Relaxed structures from a DFT study of these cases:
- a Ga vacancy near the interface of amorphous Al2O3 on amorphous InGa3Zn2O8
- a Ga vacancy with added 3 H near the interface of amorphous Al2O3 on amorphous InGa3Zn2O8

They can include metastable forms and reference structures, such as a clean host or a free molecule. Learned potentials proposed many of the starting structures, and made any amorphous part.

A periodic cell (Al52Ga29H3In10O158Zn20, charge +3, net moment 1 μB), relaxed in r2SCAN:
272
Lattice="11 0 0 0 11 0 0 0 25.3497" pbc="T T T"
Ga 8.415 3.802 0.132
O 7.869 9.357 0.254
O 0.35 9.863 0.285
In 2.551 3.845 0.42
Zn 3.651 0.57 0.728
O 5.602 7.119 0.689
Zn 7.62 0.375 0.75
Ga 9.623 9.07 0.886
Ga 5.663 5.204 0.997
O 8.993 5.37 1.031
Ga 3.525 7.296 1.087
O 5.841 3.171 1.218
In 10.998 6.16 1.173
O 1.573 7.659 1.217
O 3.752 5.338 1.341
O 9.068 2.659 1.447
Zn 0.005 2.831 1.606
O 0.454 0.962 1.73
O 3.065 2.243 1.692
O 3.402 9.931 1.732
Zn 1.524 9.609 1.907
O 9.038 10.512 2.107
O 6.339 0.378 2.238
O 0.779 4.45 2.256
O 9.866 7.758 2.259
Zn 8.318 6.304 2.612
Ga 6.037 2.122 2.684
O 6.006 5.409 2.899
O 4.021 7.67 2.908
Ga 10.368 0.325 3.089
Zn 8.84 3.412 3.144
O 7.3 7.827 3.181
Zn 4.273 4.596 3.291
In 7.332 9.882 3.374
Ga 2.842 1.927 3.471
Ga 3.955 9.691 3.485
Ga 5.686 7.138 3.649
O 0.431 9.793 3.575
O 4.635 2.651 3.894
O 0.912 6.766 3.903
Ga 10.647 8.08 3.916
O 7.289 2.509 4.005
Ga 1.076 4.866 4.016
O 8.98 5.076 4.015
O 3.023 0.248 4.089
O 9.929 1.76 4.176
Zn 2.769 7.095 4.444
O 5.537 9.534 4.399
O 1.643 2.824 4.509
O 2.935 5.145 4.521
O 8.596 10.558 4.921
Zn 1.744 10.243 5.071
Ga 8.246 1.373 5.202
O 3.101 8.825 5.158
O 5.247 7.029 5.466
Ga 5.497 2.491 5.592
O 9.916 7.982 5.572
Zn 10.831 2.687 5.689
O 0.358 4.651 5.734
In 8.13 4.655 5.821
O 6.589 1.082 6.102
Ga 4.877 8.805 6.119
O 6.206 4.078 6.191
In 2.399 3.86 6.32
O 8.878 2.677 6.464
Zn 10.6 6.304 6.517
In 8.781 9.348 6.639
O 0.65 10.467 6.572
O 3.97 2.429 6.675
Zn 5.164 5.6 6.787
O 4.522 10.45 7.041
O 6.775 9.02 7.164
O 1.004 2.481 7.329
O 8.906 5.798 7.298
O 1.09 7.218 7.339
Zn 1.721 0.693 7.545
O 3.433 5.1 7.529
Ga 0.726 8.954 7.638
Ga 6.307 10.852 7.561
Zn 2.833 6.815 7.862
O 8.399 0.11 8.044
O 4.231 8.088 8.018
Ga 4.357 2.063 8.418
In 7.99 2.284 8.394
O 10.005 9.012 8.386
O 5.965 5.93 8.536
O 6.048 1.402 8.699
Ga 3.811 9.859 8.719
O 3.119 0.792 8.894
O 1.961 9.46 8.881
Ga 0.309 2.699 9.04
Zn 8.666 5.318 9.13
In 6.116 7.916 9.108
O 9.652 3.333 9.315
O 0.104 0.855 9.476
O 5.557 9.927 9.583
Ga 9.475 10.933 9.645
O 7.305 3.865 9.74
O 4.35 3.34 9.789
Ga 5.664 4.686 9.806
O 1.461 3.906 9.851
Ga 9.652 7.991 9.907
O 10.241 6.274 10.012
H 1.593 7.409 10.004
O 7.933 7.414 9.962
Zn 1.701 10.955 10.228
O 8.208 1.108 10.485
Zn 6.284 0.473 10.572
Ga 2.843 3.165 10.816
O 1.885 7.004 10.834
O 9.937 9.556 10.912
In 0.533 5.263 11.211
O 2.998 9.838 11.203
O 5.104 5.636 11.344
O 2.175 1.565 11.398
In 8.817 2.962 11.371
O 5.731 6.977 11.424
Zn 7.748 6.671 11.817
Ga 2.256 8.423 12.031
O 5.256 1.172 12.057
O 10.728 3.409 12.129
O 8.261 4.856 12.203
Zn 3.608 0.262 12.397
O 2.939 4.136 12.399
H 4.48 7.577 12.403
Ga 0.891 1.423 12.765
Ga 10.028 9.567 12.826
O 10.255 0.593 12.851
O 8.532 8.138 12.913
O 3.687 7.68 13
H 2.467 3.589 13.087
Zn 4.577 4.913 13.118
O 0.67 8.468 13.077
O 0.461 5.668 13.267
Ga 6.179 1.962 13.415
O 1.975 0.031 13.464
O 8.063 2.225 13.482
O 6.065 3.803 13.598
Al 7.846 4.228 13.802
Al 0.032 4.055 13.881
O 6.637 10.34 13.934
O 1.286 2.751 13.952
Al 0.648 7.101 14.249
Ga 7.338 8.707 14.16
Ga 9.354 0.965 14.601
O 9.558 10.005 14.602
O 9.447 4.134 14.671
O 7.496 5.738 14.777
Al 3.829 7.605 14.842
O 4.287 5.785 14.891
O 5.482 1.555 15.126
O 2.142 6.845 15.106
O 5.846 7.739 15.057
O 3.421 9.383 15.116
Al 2.048 10.521 15.112
O 10.362 7.318 15.427
Al 6.405 0.086 15.481
O 3.201 3.502 15.544
Al 5.905 5.882 15.625
Al 2.554 5.168 15.727
Al 8.816 6.486 15.732
O 10.508 1.965 15.817
Al 1.543 2.575 15.762
O 0.784 4.335 15.772
O 8.033 0.542 15.978
O 2.323 0.994 16.026
O 8.205 8.262 15.974
Al 10.026 9.036 16.033
O 0.743 9.7 16.03
Al 4.734 2.871 16.128
Al 9.827 3.607 16.399
O 5.837 4.239 16.474
O 5.768 9.886 16.59
Al 4.104 9.441 16.748
Al 6.566 8.259 16.806
O 4.12 7.699 16.946
O 8.144 2.97 17.038
O 9.037 5.26 16.996
O 6.725 6.445 17.215
Al 7.339 4.503 17.399
O 2.594 5.386 17.495
Al 8.055 1.319 17.554
O 4.398 2.039 17.631
O 1.613 2.607 17.742
Al 1.25 9.698 17.748
O 2.975 10.268 17.683
Al 2.787 1.112 17.88
O 10.224 9.146 18.04
Al 2.94 7.02 18.082
O 10.431 3.531 18.192
O 1.475 8.015 18.213
Al 1.297 4.372 18.299
O 6.622 0.681 18.354
O 9.468 0.886 18.518
Al 0.035 1.856 18.548
O 6.993 8.595 18.492
O 0.969 0.243 18.59
O 0.24 5.765 18.696
Al 10.842 7.478 18.886
Al 9.553 5.077 18.979
Al 7.359 6.883 18.982
O 7.603 4.855 19.118
Al 5.219 1.637 19.178
O 9.119 6.917 19.15
Al 9.562 10.301 19.34
Al 6.486 10.119 19.406
O 3.485 1.025 19.645
O 4.831 9.391 19.64
O 3.589 6.834 19.686
O 2.047 4.232 19.991
O 6.059 2.953 20.125
O 6.059 6.484 20.12
O 8.078 10.16 20.247
O 0.581 1.925 20.265
Al 1.112 0.175 20.474
Al 6.227 4.738 20.536
O 5.763 0.498 20.614
Al 5.014 7.878 20.636
O 2.272 9.797 20.596
O 9.854 4.638 20.698
Al 3.071 5.514 20.689
O 0.297 7.562 20.686
O 10.599 10.253 20.746
Al 3.949 10.582 20.653
Al 1.502 3.036 21.207
O 4.438 4.629 21.372
Al 6.628 1.83 21.475
Al 0.092 5.713 21.561
Al 1.914 8.284 21.571
O 6.358 8.628 21.595
O 1.813 6.355 21.677
O 8.327 2.283 21.934
O 3.708 8.133 21.909
Al 7.73 9.579 21.898
O 7.273 4.856 22.031
Al 8.886 4.08 22.102
O 1.12 0.411 22.277
O 2.827 2.432 22.251
O 0.676 4.07 22.355
O 4.039 10.913 22.486
Al 10.751 10.175 22.602
Al 4.236 3.427 22.674
O 9.228 9.046 22.702
O 5.716 2.479 22.845
O 9.906 6.053 22.779
O 7.2 0.073 22.864
O 0.976 8.845 23.047
Al 2.611 0.808 23.054
Al 8.537 1.304 23.443
O 5.105 6.326 23.406
Al 6.69 5.748 23.46
Al 4.33 7.846 23.515
Al 9.343 7.471 23.556
Al 5.481 10.766 23.553
O 9.402 3.691 23.839
O 10.051 0.441 23.874
Al 0.162 3.948 24.016
O 7.674 7.11 24.05
O 5.468 9.104 24.164
O 4.134 3.506 24.435
O 2.227 0.5 24.71
O 3.002 7.906 24.666
O 7.595 1.916 24.822
Al 5.769 2.581 24.773
O 6.743 4.546 24.816
Al 1.2 8.357 24.798
O 5.197 0.847 24.915
O 0.649 2.564 25.014
O 1.042 5.143 24.956
O 10.396 7.696 24.967
Al 6.668 8.178 25.091
Al 0.517 0.71 25.222

A periodic cell (Al52Ga29H3In10O158Zn20, charge +2), relaxed in r2SCAN:
272
Lattice="11 0 0 0 11 0 0 0 25.3497" pbc="T T T"
Ga 8.361 3.816 0.16
O 7.832 9.361 0.204
O 0.29 9.874 0.247
In 2.531 3.898 0.447
Zn 7.497 0.326 0.667
Zn 3.622 0.686 0.722
O 5.638 7.155 0.706
Ga 9.579 9.089 0.839
Ga 5.573 5.227 1.013
O 8.928 5.402 1.02
Ga 3.463 7.303 1.046
In 10.95 6.164 1.146
O 5.816 3.214 1.241
O 3.709 5.442 1.192
O 1.524 7.699 1.178
O 9.087 2.708 1.471
Zn 0.032 2.841 1.62
O 0.401 0.955 1.736
O 3.001 2.29 1.735
Zn 1.465 9.651 1.845
O 3.25 10.249 1.949
O 8.984 10.54 2.054
O 6.297 0.422 2.224
O 9.824 7.759 2.204
O 0.771 4.484 2.26
Zn 8.224 6.353 2.574
Ga 6.076 2.164 2.688
O 3.963 7.81 2.823
O 6.011 5.534 2.882
Ga 10.264 0.374 3.08
Zn 8.897 3.514 3.139
O 7.298 7.929 3.194
In 7.304 9.975 3.362
Ga 2.846 2.005 3.515
Ga 5.627 7.316 3.513
O 0.34 9.8 3.515
Ga 3.872 9.879 3.606
O 0.977 6.783 3.835
Ga 10.651 8.027 3.821
O 4.671 2.616 3.934
O 7.352 2.57 3.97
Zn 4.724 4.641 3.95
Ga 1.179 4.883 4.011
O 8.954 5.183 3.997
O 9.982 1.841 4.218
Zn 2.812 7.154 4.417
O 5.498 9.631 4.387
O 2.973 0.435 4.463
O 1.682 2.97 4.529
O 3.032 5.215 4.618
O 8.668 10.667 4.82
Zn 1.505 10.137 4.981
O 3.063 8.912 5.122
Ga 8.283 1.473 5.215
O 5.174 7.126 5.356
O 9.988 8.033 5.495
Ga 5.496 2.483 5.637
Zn 10.89 2.747 5.735
O 0.381 4.768 5.734
O 6.024 4.27 5.79
In 8.089 4.75 5.785
O 6.588 1.083 6.009
Ga 4.846 8.863 6.103
In 2.36 4.003 6.436
O 8.809 2.806 6.499
Zn 10.706 6.44 6.531
In 8.854 9.395 6.492
Zn 2.887 0.64 6.692
O 3.965 2.435 6.741
Zn 5.056 5.757 6.7
O 1.145 10.664 6.731
O 6.833 9.045 6.927
O 4.542 10.508 7.032
O 8.909 5.971 7.194
O 1.248 7.404 7.243
O 1.061 2.568 7.32
Ga 6.404 10.914 7.536
O 3.49 5.171 7.633
Ga 0.991 9.13 7.729
O 8.451 0.161 7.807
O 4.306 8.186 8.043
Zn 2.797 6.845 8.252
O 10.131 9.141 8.278
O 6.046 6.019 8.368
In 8.11 2.394 8.543
O 6.123 1.527 8.627
Ga 4.415 2.158 8.553
In 6.381 7.998 8.796
O 3.289 0.775 8.867
Ga 0.289 2.83 8.944
Zn 8.335 5.378 8.908
Ga 3.931 9.895 8.921
O 2.008 9.517 9.194
O 9.702 3.686 9.286
O 6.031 10.017 9.276
Ga 9.52 10.779 9.35
O 7.147 3.961 9.521
O 10.887 1.063 9.58
Ga 5.539 4.787 9.629
O 4.247 3.455 9.841
O 8.164 7.261 9.779
Ga 9.899 7.989 9.8
Zn 1.645 0.289 9.866
O 1.306 3.877 10.082
O 0.026 6.662 10.121
O 2.749 6.767 10.236
O 8.245 0.98 10.272
H 1.773 6.837 10.397
Zn 6.335 0.484 10.499
O 9.763 9.538 10.793
Ga 2.747 3.216 10.946
O 4.017 9.653 10.872
In 10.58 4.971 11.153
O 5.563 7.162 11.201
Ga 3.769 7.905 11.237
O 5.343 5.697 11.283
O 2.362 1.424 11.362
Zn 7.825 6.99 11.726
In 9.4 1.657 11.77
O 5.457 1.142 12.035
O 8.598 5.293 12.085
O 10.575 3.19 12.202
Zn 3.91 0.021 12.269
O 10.722 0.262 12.543
O 3.296 3.912 12.555
Ga 10.114 9.438 12.746
Ga 1.313 1.08 12.859
O 3.097 7.836 12.938
H 2.159 8.219 12.912
O 8.396 8.407 12.863
Zn 4.973 4.744 13.041
O 0.511 8.307 13.119
O 0.352 5.427 13.202
H 2.855 3.498 13.319
O 6.551 3.655 13.317
O 8.272 1.477 13.52
Ga 6.416 1.772 13.472
O 2.428 10.79 13.502
Al 8.069 4.548 13.6
Al 0.009 3.824 13.862
O 1.235 2.493 13.991
Al 0.512 6.893 14.14
O 6.449 10.459 14.108
Ga 7.352 8.903 14.249
O 4.562 5.945 14.494
O 9.365 3.822 14.582
Al 3.592 7.439 14.642
O 9.623 10.027 14.577
O 7.599 5.852 14.719
Ga 9.267 0.805 14.967
O 2.05 6.579 15.047
O 5.541 1.701 15.178
O 6.032 7.877 15.168
Al 2.216 10.364 15.2
O 3.437 9.094 15.259
O 10.325 7.214 15.444
O 3.153 3.528 15.513
Al 5.971 6.065 15.561
Al 6.245 0.146 15.697
O 0.639 4.149 15.727
Al 1.496 2.428 15.801
Al 2.243 5.013 15.83
Al 8.718 6.573 15.948
O 2.385 0.922 16.011
O 10.491 1.818 15.986
Al 10.121 8.974 15.976
O 0.791 9.648 16.029
O 8.323 8.421 16.064
O 7.931 0.386 16.203
Al 4.7 2.961 16.177
Al 9.778 3.514 16.395
O 5.801 4.38 16.405
O 5.674 9.872 16.743
O 9.034 5.125 16.935
Al 6.693 8.373 16.863
Al 4.107 9.153 16.906
O 8.064 2.878 17.065
O 6.97 6.503 17.128
O 4.203 7.422 17.092
Al 7.321 4.456 17.356
O 2.518 5.233 17.542
O 2.953 10.171 17.622
Al 7.984 1.27 17.724
O 4.383 2.064 17.658
O 1.605 2.543 17.732
Al 1.232 9.603 17.786
Al 2.786 1.02 17.888
O 10.312 9.107 18.095
O 10.399 3.445 18.206
Al 2.927 6.843 18.156
O 1.515 7.91 18.19
Al 1.249 4.265 18.434
O 6.544 0.629 18.453
Al 0.012 1.773 18.521
O 0.99 0.199 18.566
O 9.455 0.825 18.561
O 0.214 5.693 18.605
O 7.002 8.569 18.578
Al 9.547 5.034 18.939
Al 7.365 6.84 18.994
O 9.113 6.86 19.039
Al 10.874 7.407 18.951
O 7.551 4.823 19.079
Al 5.175 1.582 19.233
Al 9.564 10.234 19.363
O 3.462 0.938 19.638
O 4.733 9.33 19.581
Al 6.434 10.018 19.581
O 3.522 6.726 19.784
O 2.004 4.205 20.093
O 6.033 6.448 20.109
O 0.584 1.887 20.231
O 6.045 2.896 20.159
O 8.087 10.209 20.279
Al 1.093 0.141 20.47
Al 6.208 4.689 20.546
Al 4.95 7.827 20.596
O 2.201 9.734 20.585
O 5.703 0.441 20.691
O 9.858 4.689 20.659
O 0.286 7.468 20.672
Al 3.876 10.48 20.678
O 10.572 10.278 20.772
Al 3.027 5.465 20.881
Al 1.42 2.98 21.263
O 4.458 4.576 21.424
O 6.347 8.74 21.405
Al 6.643 1.775 21.511
Al 0.135 5.79 21.544
Al 1.818 8.14 21.529
O 8.328 2.334 21.926
O 3.683 8.178 21.872
Al 7.728 9.627 21.917
O 7.269 4.864 22.027
O 1.882 6.239 21.959
Al 8.943 4.174 22.11
O 1.099 0.413 22.278
O 2.786 2.414 22.278
O 0.52 3.97 22.363
O 3.985 10.894 22.512
Al 10.73 10.171 22.592
Al 4.216 3.364 22.694
O 9.198 9.043 22.719
O 9.86 5.972 22.777
O 7.198 0.132 22.863
O 5.698 2.427 22.872
O 0.933 8.827 23.027
Al 2.571 0.791 23.074
Al 6.647 5.738 23.445
O 5.093 6.401 23.389
Al 8.585 1.448 23.467
Al 9.328 7.439 23.515
Al 4.282 7.904 23.482
Al 5.464 10.818 23.53
O 10.041 0.479 23.878
O 9.351 3.621 23.879
Al 0.115 3.926 24.037
O 7.654 7.102 23.996
O 5.49 9.127 24.081
O 4.101 3.461 24.454
O 2.193 0.491 24.734
O 2.997 8.028 24.675
Al 5.76 2.606 24.79
O 6.681 4.546 24.808
Al 1.16 8.372 24.762
O 7.569 1.941 24.856
O 10.36 7.687 24.936
O 5.205 0.844 24.951
O 0.643 2.566 25.037
O 0.984 5.142 24.954
Al 6.649 8.169 25.03
Al 0.471 0.724 25.217

A periodic cell (Al52Ga29H3In10O158Zn20), relaxed in r2SCAN:
272
Lattice="11 0 0 0 11 0 0 0 25.3497" pbc="T T T"
Ga 8.371 3.819 0.149
O 7.833 9.366 0.187
O 0.281 9.855 0.22
In 2.533 3.898 0.47
Zn 7.538 0.361 0.734
Zn 3.608 0.688 0.749
O 5.644 7.135 0.691
Ga 9.57 9.08 0.844
O 8.92 5.403 1.02
Ga 5.567 5.224 1.094
Ga 3.46 7.309 1.053
O 3.704 5.45 1.169
In 10.952 6.154 1.168
O 1.518 7.691 1.161
O 5.813 3.227 1.28
O 9.132 2.705 1.426
Zn 0.081 2.791 1.636
O 0.394 0.903 1.726
O 3.006 2.291 1.76
Zn 1.456 9.661 1.835
O 3.281 10.158 1.873
O 8.98 10.536 2.045
O 9.831 7.759 2.204
O 6.34 0.489 2.29
O 0.782 4.459 2.252
Zn 8.202 6.367 2.578
Ga 6.093 2.231 2.785
O 3.951 7.771 2.832
O 6.002 5.566 2.947
Ga 10.258 0.341 3.113
Zn 8.988 3.561 3.081
O 7.304 7.954 3.178
In 7.295 10.004 3.425
O 0.353 9.777 3.508
Ga 2.916 2.048 3.564
Ga 5.628 7.378 3.6
Ga 3.85 9.836 3.573
O 0.967 6.758 3.797
Ga 10.649 8.009 3.839
O 4.712 2.633 4.04
O 7.445 2.71 3.954
Ga 1.188 4.859 4.015
O 9 5.22 3.971
O 10.015 1.868 4.182
Zn 4.815 4.665 4.162
O 5.475 9.482 4.334
O 2.988 0.402 4.363
Zn 2.8 7.124 4.432
O 1.677 2.963 4.536
O 3.023 5.204 4.624
O 8.778 10.679 4.773
Zn 1.528 10.173 4.967
O 3.034 8.891 5.11
Ga 8.297 1.496 5.169
O 5.16 7.08 5.426
O 9.996 8.047 5.517
O 6.563 0.917 5.686
In 8.076 4.673 5.71
O 0.362 4.775 5.727
Zn 10.873 2.746 5.756
Ga 5.495 2.415 5.861
O 5.997 4.247 5.882
Ga 4.792 8.844 6.151
O 8.793 2.77 6.497
In 2.326 4.049 6.469
In 8.862 9.43 6.506
Zn 10.667 6.431 6.566
O 1.128 10.7 6.705
Zn 2.85 0.672 6.771
O 3.83 2.464 6.754
Zn 5.098 5.775 6.885
O 6.835 9.066 6.911
O 4.511 10.561 6.936
O 8.86 5.895 7.134
O 1.02 2.598 7.345
O 1.22 7.409 7.284
Ga 6.383 10.986 7.428
O 3.429 5.24 7.657
Ga 0.978 9.156 7.708
O 8.409 0.178 7.765
O 6.095 1.889 7.967
O 4.316 8.242 8.017
O 10.142 9.207 8.294
Zn 2.773 6.902 8.362
Ga 4.421 2.248 8.589
In 8.032 2.435 8.627
O 5.995 6.095 8.579
O 3.337 0.827 8.904
Zn 8.226 5.407 8.87
In 6.433 8.126 8.852
Ga 0.234 2.855 8.962
Ga 3.942 9.927 8.957
O 2.019 9.578 9.144
O 5.946 10.245 9.15
O 9.655 3.712 9.293
Ga 9.449 10.821 9.363
O 10.86 1.081 9.583
O 8.274 7.258 9.649
O 7.114 4.003 9.677
Zn 1.624 0.331 9.803
Ga 9.955 8.017 9.818
O 4.25 3.499 9.909
Ga 5.554 4.898 9.95
O 1.27 3.898 10.093
O 8.173 0.984 10.237
O 0.109 6.72 10.154
O 3.018 6.938 10.315
H 2.123 7.143 10.64
O 9.722 9.564 10.814
Ga 2.712 3.241 10.947
O 4.02 9.65 10.903
O 6.215 8.315 11.094
Zn 6.072 10.361 11.111
In 10.55 5.046 11.156
Ga 4.416 7.733 11.315
O 2.273 1.442 11.35
O 5.299 5.903 11.479
Zn 7.661 7.017 11.601
In 9.281 1.732 11.729
O 5.45 0.951 12.06
O 8.562 5.352 12.066
Zn 3.717 0.085 12.205
O 10.505 3.236 12.214
O 10.544 0.334 12.64
O 3.27 3.841 12.591
Ga 1.169 1.115 12.82
Ga 10.086 9.409 12.761
O 8.517 8.22 12.929
H 2.804 8.338 12.898
Zn 4.878 4.838 13.029
O 3.626 7.824 13.02
O 0.549 8.386 13.123
O 0.394 5.477 13.188
H 2.799 3.397 13.321
O 6.483 3.691 13.308
Ga 6.342 1.831 13.382
O 8.189 1.531 13.522
Al 8.04 4.555 13.541
O 2.276 10.81 13.461
Al 0.028 3.887 13.863
O 1.235 2.526 13.954
O 6.504 10.242 14.017
Al 0.606 6.965 14.105
Ga 7.327 8.671 14.194
O 9.37 3.918 14.579
O 9.602 9.995 14.612
O 7.54 5.802 14.726
O 4.375 5.72 14.769
Al 3.805 7.493 14.821
Ga 9.265 0.789 14.884
O 2.121 6.687 15.022
O 5.53 1.576 15.11
O 5.857 7.708 15.116
Al 2.13 10.37 15.144
O 3.434 9.207 15.262
O 10.361 7.207 15.418
Al 6.296 0.024 15.545
O 3.181 3.421 15.521
Al 5.935 5.878 15.606
O 0.737 4.191 15.69
Al 2.468 5.059 15.691
Al 1.529 2.463 15.765
Al 8.788 6.491 15.821
O 10.463 1.841 15.916
O 2.323 0.897 16.013
O 8.234 8.266 16.011
Al 10.09 8.942 15.973
O 0.764 9.632 16.044
O 7.926 0.36 16.146
Al 4.72 2.822 16.144
Al 9.752 3.497 16.367
O 5.828 4.212 16.424
O 5.707 9.817 16.674
Al 6.597 8.243 16.84
O 8.999 5.124 16.933
Al 4.085 9.26 16.908
O 4.135 7.515 17.037
O 8.08 2.848 17.066
O 6.799 6.4 17.181
Al 7.316 4.406 17.387
O 2.561 5.258 17.462
O 4.38 1.978 17.646
Al 7.967 1.222 17.67
O 1.598 2.539 17.727
O 2.931 10.195 17.701
Al 1.211 9.613 17.781
Al 2.757 1.024 17.889
Al 2.895 6.869 18.113
O 10.261 9.092 18.078
O 10.397 3.452 18.168
O 1.483 7.926 18.205
Al 1.27 4.292 18.327
O 6.548 0.587 18.452
O 9.438 0.826 18.542
Al 10.998 1.786 18.523
O 6.963 8.515 18.546
O 0.944 0.195 18.578
O 0.214 5.698 18.572
Al 9.554 5.02 18.93
Al 10.845 7.403 18.941
Al 7.339 6.795 18.985
O 9.091 6.832 19.047
O 7.558 4.781 19.103
Al 5.171 1.541 19.23
Al 9.56 10.24 19.35
O 4.724 9.323 19.57
Al 6.433 9.984 19.551
O 3.438 0.945 19.662
O 3.523 6.724 19.735
O 2 4.209 20.031
O 6.02 6.415 20.118
O 0.565 1.889 20.237
O 6.03 2.868 20.155
O 8.081 10.17 20.257
Al 1.084 0.143 20.474
Al 6.198 4.661 20.555
Al 4.944 7.811 20.58
O 2.191 9.73 20.589
O 5.692 0.414 20.684
O 9.868 4.663 20.65
O 0.266 7.462 20.662
Al 3.87 10.473 20.681
Al 3.025 5.459 20.83
O 10.558 10.279 20.77
Al 1.427 3 21.226
O 4.438 4.556 21.406
O 6.343 8.716 21.385
Al 6.626 1.751 21.515
Al 0.131 5.783 21.533
Al 1.808 8.134 21.515
O 8.313 2.319 21.924
O 1.885 6.234 21.916
O 3.68 8.167 21.856
Al 7.714 9.61 21.905
O 7.26 4.846 22.033
Al 8.936 4.167 22.103
O 1.093 0.395 22.282
O 2.774 2.41 22.262
O 0.547 3.982 22.355
O 3.982 10.89 22.52
Al 10.719 10.157 22.59
Al 4.204 3.356 22.696
O 9.184 9.03 22.71
O 7.181 0.122 22.849
O 9.844 5.97 22.751
O 5.685 2.417 22.872
O 0.92 8.805 23.015
Al 2.564 0.791 23.074
O 5.086 6.382 23.354
Al 8.568 1.43 23.465
Al 6.636 5.718 23.461
Al 9.318 7.428 23.514
Al 4.28 7.887 23.471
Al 5.454 10.816 23.555
O 10.027 0.465 23.865
O 9.36 3.617 23.86
Al 0.128 3.904 24.03
O 7.644 7.088 23.993
O 5.488 9.113 24.073
O 4.087 3.444 24.456
O 2.193 0.481 24.733
O 2.992 8.009 24.658
Al 5.755 2.614 24.817
O 6.676 4.52 24.812
Al 1.152 8.351 24.757
O 7.562 1.931 24.856
O 10.352 7.666 24.93
O 5.196 0.847 24.968
O 0.649 2.542 25.025
O 0.975 5.126 24.957
Al 6.652 8.166 25.037
Al 0.466 0.703 25.212
